Relaxed surfaces of CuInS2 (P-4m2)

Miller indices refer to the conventional cell with roughly a = 4.0 Å, c = 5.5 Å. A slab's termination, or an adsorbate's site, needn't be the most stable one. Unless it was free, the lattice is the bulk crystal's, which may come from another functional.

A (001) slab (6 Cu, 6 In and 12 S atoms), relaxed in r2SCAN:
24
Lattice="5.5605 0 0 0 5.5605 0 0 0 30.81" pbc="T T F"
Cu 0 0 8.231
S 1.498 1.498 8.357
S 4.063 4.063 8.357
In 2.78 0 9.904
In 0 2.78 9.904
S 4.169 1.391 11.443
S 1.391 4.169 11.443
Cu 0 0 12.654
Cu 2.78 2.78 12.664
S 1.389 1.389 13.88
S 4.171 4.171 13.88
In 2.78 0 15.405
In 0 2.78 15.405
S 4.17 1.391 16.93
S 1.391 4.17 16.93
Cu 0 0 18.146
Cu 2.78 2.78 18.156
S 1.389 1.389 19.367
S 4.172 4.172 19.367
In 2.78 0 20.906
In 0 2.78 20.906
S 4.278 1.283 22.453
S 1.283 4.278 22.453
Cu 2.78 2.78 22.579

A (001) slab (3 Cu, 3 In and 6 S atoms), relaxed in r2SCAN with the first 6 atoms held:
12
Lattice="3.9319 0 0 0 3.9319 0 0 0 29.5904" pbc="T T F"
S 1.966 0 11.44
Cu 0 0 12.66
S 0 1.966 13.88
In 1.966 1.966 15.405
S 1.966 0 16.93
Cu 0 0 18.15
Cu 0 0 7.493
S 0 1.966 8.189
In 1.966 1.966 9.925
S 0 1.966 19.313
In 1.966 1.966 20.94
S 1.966 0 22.347
